Relaxed structures from a DFT study of C2H6 adsorbed on bare Cu(111)

They can include metastable forms and reference structures, such as a clean host or a free molecule. Learned potentials proposed many of the starting structures, and made any amorphous part.

A slab (C2Cu64H6), relaxed in r2SCAN+rVV10 with the first 32 atoms held:
72
Lattice="10.07 0 0 -5.035 8.7209 0 0 0 27" pbc="T T F"
Cu 0 1.454 5
Cu 2.518 1.454 5
Cu 5.035 1.454 5
Cu 7.553 1.454 5
Cu -1.259 3.634 5
Cu 1.259 3.634 5
Cu 3.776 3.634 5
Cu 6.294 3.634 5
Cu -2.518 5.814 5
Cu 0 5.814 5
Cu 2.518 5.814 5
Cu 5.035 5.814 5
Cu -3.776 7.994 5
Cu -1.259 7.994 5
Cu 1.259 7.994 5
Cu 3.776 7.994 5
Cu 1.259 0.727 7.056
Cu 3.776 0.727 7.056
Cu 6.294 0.727 7.056
Cu 8.811 0.727 7.056
Cu 0 2.907 7.056
Cu 2.518 2.907 7.056
Cu 5.035 2.907 7.056
Cu 7.553 2.907 7.056
Cu -1.259 5.087 7.056
Cu 1.259 5.087 7.056
Cu 3.776 5.087 7.056
Cu 6.294 5.087 7.056
Cu -2.518 7.267 7.056
Cu 0 7.267 7.056
Cu 2.518 7.267 7.056
Cu 5.035 7.267 7.056
Cu 2.48 0.021 9.095
Cu 4.998 0.021 9.097
Cu 7.516 0.022 9.097
Cu 10.033 0.02 9.096
Cu 1.222 2.202 9.099
Cu 3.74 2.201 9.097
Cu 6.257 2.202 9.098
Cu 8.774 2.2 9.096
Cu -0.036 4.382 9.103
Cu 2.48 4.381 9.099
Cu 4.999 4.382 9.097
Cu 7.514 4.382 9.096
Cu -1.296 6.562 9.098
Cu 1.221 6.562 9.099
Cu 3.741 6.563 9.095
Cu 6.256 6.562 9.096
Cu -0.048 1.478 11.125
Cu 2.473 1.478 11.126
Cu 4.989 1.481 11.129
Cu 7.506 1.48 11.129
Cu -1.311 3.658 11.121
Cu 1.216 3.657 11.132
Cu 3.733 3.66 11.126
Cu 6.247 3.661 11.129
Cu -2.567 5.84 11.125
Cu -0.049 5.845 11.131
Cu 2.476 5.843 11.121
Cu 4.989 5.841 11.129
Cu -3.823 8.021 11.127
Cu -1.307 8.024 11.126
Cu 1.213 8.024 11.126
Cu 3.73 8.021 11.129
H 1.383 3.766 13.547
H -0.212 5.757 13.518
H -0.165 3.367 14.295
C 0.72 4 14.393
C 0.358 5.475 14.415
H 1.245 6.11 14.446
H 1.251 3.701 15.3
H -0.268 5.723 15.275

A slab (C2Cu64H6), relaxed in r2SCAN+rVV10 with the first 32 atoms held:
72
Lattice="10.07 0 0 -5.035 8.7209 0 0 0 27" pbc="T T F"
Cu 0 1.454 5
Cu 2.518 1.454 5
Cu 5.035 1.454 5
Cu 7.553 1.454 5
Cu -1.259 3.634 5
Cu 1.259 3.634 5
Cu 3.776 3.634 5
Cu 6.294 3.634 5
Cu -2.518 5.814 5
Cu 0 5.814 5
Cu 2.518 5.814 5
Cu 5.035 5.814 5
Cu -3.776 7.994 5
Cu -1.259 7.994 5
Cu 1.259 7.994 5
Cu 3.776 7.994 5
Cu 1.259 0.727 7.056
Cu 3.776 0.727 7.056
Cu 6.294 0.727 7.056
Cu 8.811 0.727 7.056
Cu 0 2.907 7.056
Cu 2.518 2.907 7.056
Cu 5.035 2.907 7.056
Cu 7.553 2.907 7.056
Cu -1.259 5.087 7.056
Cu 1.259 5.087 7.056
Cu 3.776 5.087 7.056
Cu 6.294 5.087 7.056
Cu -2.518 7.267 7.056
Cu 0 7.267 7.056
Cu 2.518 7.267 7.056
Cu 5.035 7.267 7.056
Cu 2.48 0.021 9.095
Cu 4.998 0.022 9.097
Cu 7.516 0.022 9.097
Cu 10.033 0.02 9.096
Cu 1.222 2.202 9.098
Cu 3.74 2.201 9.097
Cu 6.257 2.202 9.098
Cu 8.774 2.201 9.096
Cu -0.036 4.383 9.103
Cu 2.48 4.381 9.099
Cu 4.998 4.382 9.097
Cu 7.514 4.382 9.096
Cu -1.296 6.562 9.098
Cu 1.221 6.562 9.099
Cu 3.741 6.563 9.096
Cu 6.256 6.562 9.096
Cu -0.048 1.478 11.124
Cu 2.473 1.478 11.126
Cu 4.989 1.481 11.129
Cu 7.505 1.48 11.129
Cu -1.31 3.658 11.121
Cu 1.216 3.658 11.131
Cu 3.733 3.66 11.127
Cu 6.247 3.661 11.129
Cu -2.567 5.841 11.126
Cu -0.048 5.846 11.131
Cu 2.476 5.843 11.121
Cu 4.989 5.841 11.129
Cu -3.823 8.021 11.127
Cu -1.307 8.024 11.126
Cu 1.213 8.025 11.125
Cu 3.73 8.021 11.128
H -0.102 5.855 13.505
H 1.354 3.765 13.586
H -0.288 3.422 14.135
C 0.615 3.992 14.367
C 0.335 5.483 14.444
H 1.246 6.058 14.62
H -0.377 5.72 15.236
H 1.021 3.61 15.307

A slab (C2Cu64H6), relaxed in r2SCAN+rVV10 with the first 32 atoms held:
72
Lattice="10.07 0 0 -5.035 8.7209 0 0 0 27" pbc="T T F"
Cu 0 1.454 5
Cu 2.518 1.454 5
Cu 5.035 1.454 5
Cu 7.553 1.454 5
Cu -1.259 3.634 5
Cu 1.259 3.634 5
Cu 3.776 3.634 5
Cu 6.294 3.634 5
Cu -2.518 5.814 5
Cu 0 5.814 5
Cu 2.518 5.814 5
Cu 5.035 5.814 5
Cu -3.776 7.994 5
Cu -1.259 7.994 5
Cu 1.259 7.994 5
Cu 3.776 7.994 5
Cu 1.259 0.727 7.056
Cu 3.776 0.727 7.056
Cu 6.294 0.727 7.056
Cu 8.811 0.727 7.056
Cu 0 2.907 7.056
Cu 2.518 2.907 7.056
Cu 5.035 2.907 7.056
Cu 7.553 2.907 7.056
Cu -1.259 5.087 7.056
Cu 1.259 5.087 7.056
Cu 3.776 5.087 7.056
Cu 6.294 5.087 7.056
Cu -2.518 7.267 7.056
Cu 0 7.267 7.056
Cu 2.518 7.267 7.056
Cu 5.035 7.267 7.056
Cu 2.48 0.021 9.098
Cu 4.998 0.021 9.098
Cu 7.515 0.02 9.097
Cu 10.032 0.02 9.095
Cu 1.222 2.201 9.097
Cu 3.739 2.201 9.098
Cu 6.256 2.2 9.096
Cu 8.774 2.201 9.099
Cu -0.038 4.381 9.099
Cu 2.481 4.382 9.096
Cu 4.997 4.382 9.096
Cu 7.516 4.382 9.102
Cu -1.296 6.562 9.098
Cu 1.223 6.562 9.096
Cu 3.738 6.562 9.096
Cu 6.256 6.562 9.098
Cu -0.045 1.477 11.126
Cu 2.471 1.48 11.129
Cu 4.987 1.48 11.13
Cu 7.504 1.478 11.125
Cu -1.302 3.656 11.132
Cu 1.216 3.66 11.126
Cu 3.728 3.66 11.129
Cu 6.241 3.657 11.121
Cu -2.566 5.845 11.128
Cu -0.044 5.843 11.124
Cu 2.47 5.841 11.129
Cu 4.984 5.841 11.123
Cu -3.824 8.023 11.127
Cu -1.305 8.022 11.128
Cu 1.212 8.021 11.129
Cu 3.729 8.021 11.128
H -1.349 3.542 13.499
H -2.623 5.74 13.663
H 6.389 4.367 13.993
C -2.805 4.911 14.359
C -1.59 4.005 14.468
H -0.703 4.555 14.787
H -1.757 3.189 15.173
H -3.067 5.353 15.323

A slab (C2Cu64H6), relaxed in r2SCAN+rVV10 with the first 32 atoms held:
72
Lattice="10.07 0 0 -5.035 8.7209 0 0 0 27" pbc="T T F"
Cu 0 1.454 5
Cu 2.518 1.454 5
Cu 5.035 1.454 5
Cu 7.553 1.454 5
Cu -1.259 3.634 5
Cu 1.259 3.634 5
Cu 3.776 3.634 5
Cu 6.294 3.634 5
Cu -2.518 5.814 5
Cu 0 5.814 5
Cu 2.518 5.814 5
Cu 5.035 5.814 5
Cu -3.776 7.994 5
Cu -1.259 7.994 5
Cu 1.259 7.994 5
Cu 3.776 7.994 5
Cu 1.259 0.727 7.056
Cu 3.776 0.727 7.056
Cu 6.294 0.727 7.056
Cu 8.811 0.727 7.056
Cu 0 2.907 7.056
Cu 2.518 2.907 7.056
Cu 5.035 2.907 7.056
Cu 7.553 2.907 7.056
Cu -1.259 5.087 7.056
Cu 1.259 5.087 7.056
Cu 3.776 5.087 7.056
Cu 6.294 5.087 7.056
Cu -2.518 7.267 7.056
Cu 0 7.267 7.056
Cu 2.518 7.267 7.056
Cu 5.035 7.267 7.056
Cu 2.48 0.022 9.096
Cu 4.998 0.022 9.097
Cu 7.517 0.022 9.096
Cu 10.034 0.022 9.097
Cu 1.222 2.201 9.097
Cu 3.74 2.201 9.097
Cu 6.257 2.202 9.098
Cu 8.775 2.201 9.097
Cu -0.037 4.383 9.102
Cu 2.481 4.381 9.097
Cu 4.999 4.382 9.097
Cu 7.516 4.382 9.097
Cu -1.295 6.562 9.1
Cu 1.22 6.561 9.101
Cu 3.741 6.563 9.096
Cu 6.257 6.563 9.096
Cu -0.046 1.48 11.129
Cu 2.472 1.48 11.128
Cu 4.989 1.481 11.129
Cu 7.507 1.48 11.129
Cu -1.307 3.658 11.126
Cu 1.215 3.658 11.127
Cu 3.733 3.659 11.126
Cu 6.248 3.66 11.129
Cu -2.568 5.841 11.125
Cu -0.049 5.842 11.136
Cu 2.477 5.842 11.121
Cu 4.99 5.841 11.128
Cu -3.823 8.022 11.127
Cu -1.307 8.025 11.124
Cu 1.214 8.025 11.123
Cu 3.731 8.021 11.128
H -0.268 5.743 13.509
H 2.049 4.69 13.715
H 0.898 6.874 14.201
C 0.386 5.925 14.374
C 1.369 4.782 14.57
H 0.855 3.825 14.679
H -0.268 6.049 15.24
H 1.986 4.936 15.457

A slab (C2Cu64H6), relaxed in rev-vdW-DF2 with the first 32 atoms held:
72
Lattice="10.204 0 0 -5.102 8.8369 0 0 0 27.3591" pbc="T T F"
Cu 0 1.473 5.066
Cu 2.551 1.473 5.066
Cu 5.102 1.473 5.066
Cu 7.653 1.473 5.066
Cu -1.276 3.682 5.066
Cu 1.276 3.682 5.066
Cu 3.826 3.682 5.066
Cu 6.378 3.682 5.066
Cu -2.551 5.891 5.066
Cu 0 5.891 5.066
Cu 2.551 5.891 5.066
Cu 5.102 5.891 5.066
Cu -3.826 8.1 5.066
Cu -1.276 8.1 5.066
Cu 1.276 8.1 5.066
Cu 3.826 8.1 5.066
Cu 1.276 0.737 7.15
Cu 3.826 0.737 7.15
Cu 6.378 0.737 7.15
Cu 8.928 0.737 7.15
Cu 0 2.946 7.15
Cu 2.551 2.946 7.15
Cu 5.102 2.946 7.15
Cu 7.653 2.946 7.15
Cu -1.276 5.155 7.15
Cu 1.276 5.155 7.15
Cu 3.826 5.155 7.15
Cu 6.378 5.155 7.15
Cu -2.551 7.364 7.15
Cu 0 7.364 7.15
Cu 2.552 7.364 7.15
Cu 5.102 7.364 7.15
Cu 2.518 0.019 9.215
Cu 5.069 0.019 9.216
Cu 7.62 0.02 9.216
Cu 10.171 0.019 9.216
Cu 1.242 2.228 9.216
Cu 3.794 2.228 9.216
Cu 6.345 2.229 9.217
Cu 8.895 2.228 9.216
Cu -0.033 4.438 9.218
Cu 2.518 4.437 9.216
Cu 5.069 4.438 9.216
Cu 7.619 4.438 9.215
Cu -1.309 6.647 9.216
Cu 1.242 6.647 9.216
Cu 3.795 6.648 9.214
Cu 6.344 6.647 9.216
Cu -0.041 1.495 11.275
Cu 2.512 1.494 11.275
Cu 5.062 1.496 11.278
Cu 7.613 1.496 11.278
Cu -1.318 3.704 11.273
Cu 1.238 3.703 11.276
Cu 3.789 3.705 11.275
Cu 6.337 3.705 11.278
Cu -2.592 5.914 11.276
Cu -0.042 5.917 11.274
Cu 2.514 5.917 11.269
Cu 5.062 5.915 11.278
Cu -3.866 8.123 11.277
Cu -1.316 8.125 11.276
Cu 1.236 8.126 11.274
Cu 3.787 8.124 11.277
H 1.406 3.798 13.805
H -0.106 5.845 13.935
H 1.536 6.243 14.48
C 0.649 5.634 14.713
C 0.987 4.148 14.767
H 0.097 3.535 14.974
H 1.736 3.93 15.543
H 0.238 5.991 15.669

A slab (C2Cu64H6), relaxed in vdW-DF2 with the first 32 atoms held:
72
Lattice="10.6168 0 0 -5.3084 9.1944 0 0 0 28.4661" pbc="T T F"
Cu 0 1.533 5.271
Cu 2.655 1.533 5.271
Cu 5.308 1.533 5.271
Cu 7.963 1.533 5.271
Cu -1.327 3.831 5.271
Cu 1.327 3.831 5.271
Cu 3.981 3.831 5.271
Cu 6.636 3.831 5.271
Cu -2.655 6.13 5.271
Cu 0 6.13 5.271
Cu 2.655 6.13 5.271
Cu 5.308 6.13 5.271
Cu -3.981 8.428 5.271
Cu -1.327 8.428 5.271
Cu 1.327 8.428 5.271
Cu 3.981 8.428 5.271
Cu 1.327 0.766 7.439
Cu 3.981 0.766 7.439
Cu 6.636 0.766 7.439
Cu 9.289 0.766 7.439
Cu 0 3.065 7.439
Cu 2.655 3.065 7.439
Cu 5.308 3.065 7.439
Cu 7.963 3.065 7.439
Cu -1.327 5.363 7.439
Cu 1.327 5.363 7.439
Cu 3.981 5.363 7.439
Cu 6.636 5.363 7.439
Cu -2.655 7.662 7.439
Cu 0 7.662 7.439
Cu 2.655 7.662 7.439
Cu 5.308 7.662 7.439
Cu 2.632 0.011 9.587
Cu 5.286 0.013 9.588
Cu 7.941 0.013 9.588
Cu 10.595 0.012 9.588
Cu 1.305 2.309 9.587
Cu 3.96 2.311 9.588
Cu 6.614 2.311 9.589
Cu 9.267 2.311 9.588
Cu -0.022 4.61 9.588
Cu 2.633 4.61 9.587
Cu 5.287 4.61 9.588
Cu 7.94 4.61 9.588
Cu -1.35 6.909 9.588
Cu 1.305 6.909 9.588
Cu 3.961 6.909 9.587
Cu 6.613 6.908 9.589
Cu -0.022 1.543 11.741
Cu 2.634 1.542 11.74
Cu 5.287 1.544 11.743
Cu 7.941 1.545 11.743
Cu -1.35 3.842 11.739
Cu 1.308 3.84 11.734
Cu 3.962 3.843 11.74
Cu 6.614 3.843 11.744
Cu -2.676 6.141 11.743
Cu -0.023 6.142 11.738
Cu 2.635 6.143 11.736
Cu 5.287 6.142 11.743
Cu -4.003 8.44 11.743
Cu -1.349 8.44 11.743
Cu 1.306 8.441 11.741
Cu 3.96 8.44 11.743
H 1.598 3.782 14.519
H 0.132 5.861 14.677
H 1.763 6.207 15.254
C 1.174 4.111 15.474
C 0.864 5.619 15.455
H 0.272 3.521 15.653
H 1.897 3.864 16.255
H 0.452 5.951 16.41

The free adsorbate (C2H6), relaxed in rev-vdW-DF2:
8
C2H6
C 0.76 0.058 -0.028
C -0.76 -0.058 0.028
H 1.236 -0.54 0.763
H 1.088 1.099 0.102
H 1.154 -0.295 -0.992
H -1.154 0.295 0.992
H -1.088 -1.099 -0.102
H -1.236 0.54 -0.762

The free adsorbate (C2H6), relaxed in vdW-DF2:
8
C2H6
C 0.767 0.059 -0.028
C -0.767 -0.058 0.028
H 1.238 -0.536 0.758
H 1.09 1.094 0.101
H 1.155 -0.293 -0.987
H -1.155 0.292 0.986
H -1.09 -1.094 -0.101
H -1.238 0.536 -0.758
